Relaxed crystal structures

Ba2CeTiO6 (C2/m), relaxed in r2SCAN:
{"group": "C2/m", "cell": {"a": 10.303, "b": 5.947, "c": 5.957, "beta": 125.3}, "sites": [["Ba", "4i", 0.2498, 0, 0.7496], ["Ce", "2a", 0, 0, 0], ["Ti", "2d", 0, 0.5, 0.5], ["O", "4i", 0.2652, 0, 0.2438], ["O", "8j", 0.0108, 0.2649, 0.2762]]}

Sr2PtTiO6 (I4/m), relaxed in r2SCAN:
{"group": "I4/m", "cell": {"a": 5.529, "c": 7.912}, "sites": [["Sr", "4d", 0, 0.5, 0.25], ["Ti", "2a", 0, 0, 0], ["Pt", "2b", 0, 0, 0.5], ["O", "4e", 0, 0, 0.2469], ["O", "8h", 0.2807, 0.2121, 0]]}

Ba2PtTiO6 (Fm-3m), relaxed in r2SCAN:
{"group": "Fm-3m", "cell": {"a": 8.017}, "sites": [["Ba", "8c", 0.25, 0.25, 0.25], ["Ti", "4a", 0, 0, 0], ["Pt", "4b", 0.5, 0.5, 0.5], ["O", "24e", 0.2464, 0, 0]]}

Ba2PdTiO6 (Fm-3m), relaxed in r2SCAN:
{"group": "Fm-3m", "cell": {"a": 8.004}, "sites": [["Ba", "8c", 0.25, 0.25, 0.25], ["Ti", "4a", 0, 0, 0], ["Pd", "4b", 0.5, 0.5, 0.5], ["O", "24e", 0.2466, 0, 0]]}

Sr2PdTiO6 (C2/m), relaxed in r2SCAN:
{"group": "C2/m", "cell": {"a": 9.581, "b": 5.52, "c": 5.567, "beta": 125.54}, "sites": [["Sr", "4i", 0.2504, 0, 0.7486], ["Pd", "2a", 0, 0, 0], ["Ti", "2d", 0, 0.5, 0.5], ["O", "4i", 0.2529, 0, 0.2069], ["O", "8j", 0.0241, 0.2525, 0.2769]]}

Ca2NiTiO6 (C2/m), relaxed in r2SCAN:
{"group": "C2/m", "cell": {"a": 9.184, "b": 5.282, "c": 5.336, "beta": 125.9}, "sites": [["Ca", "4i", 0.2517, 0, 0.7439], ["Ni", "2a", 0, 0, 0], ["Ti", "2d", 0, 0.5, 0.5], ["O", "4i", 0.2449, 0, 0.1726], ["O", "8j", 0.0393, 0.2456, 0.2834]]}

Sr2PdTiO6 (C2/m), relaxed in PBEsol:
{"group": "C2/m", "cell": {"a": 9.534, "b": 5.488, "c": 5.546, "beta": 125.59}, "sites": [["Sr", "4i", 0.2505, 0, 0.7481], ["Pd", "2a", 0, 0, 0], ["Ti", "2d", 0, 0.5, 0.5], ["O", "4i", 0.2528, 0, 0.2019], ["O", "8j", 0.0269, 0.2523, 0.2796]]}

Sr2PdTiO6 (P63/mmc), relaxed in r2SCAN:
{"group": "P6_3/mmc", "cell": {"a": 5.541, "c": 18.586}, "sites": [["Sr", "2a", 0, 0, 0], ["Sr", "4f", "1/3", "2/3", 0.1258], ["Sr", "2d", "2/3", "1/3", 0.25], ["Ti", "4f", "2/3", "1/3", 0.0597], ["Pd", "4e", 0, 0, 0.1797], ["O", "6g", 0.5, 0, 0], ["O", "12k", 0.8311, 0.6622, 0.1201], ["O", "6h", 0.1586, 0.3172, 0.25]]}

Sr2PdTiO6 (P-62c), relaxed in r2SCAN:
{"group": "P-62c", "cell": {"a": 5.559, "c": 18.458}, "sites": [["Sr", "2a", 0, 0, 0], ["Sr", "4f", "1/3", "2/3", 0.1275], ["Sr", "2d", "2/3", "1/3", 0.25], ["Ti", "4f", "2/3", "1/3", 0.0594], ["Pd", "4e", 0, 0, 0.1792], ["O", "6g", 0.4668, 0, 0], ["O", "12i", 0.8716, 0.6609, 0.1202], ["O", "6h", 0.1271, 0.3147, 0.25]]}

Sr2PdTiO6 (R-3), relaxed in r2SCAN:
{"group": "R-3", "cell": {"a": 5.546, "c": 42.383}, "sites": [["Sr", "6c", 0, 0, 0.3007], ["Sr", "6c", 0, 0, 0.4178], ["Sr", "6c", 0, 0, 0.1397], ["Pd", "3a", 0, 0, 0], ["Pd", "6c", 0, 0, 0.0618], ["Ti", "6c", 0, 0, 0.219], ["Ti", "3b", 0, 0, 0.5], ["O", "18f", 0.1293, 0.3148, 0.0311], ["O", "18f", 0.8688, 0.6599, 0.0876], ["O", "18f", 0.4706, 0.0009, 0.1404]]}
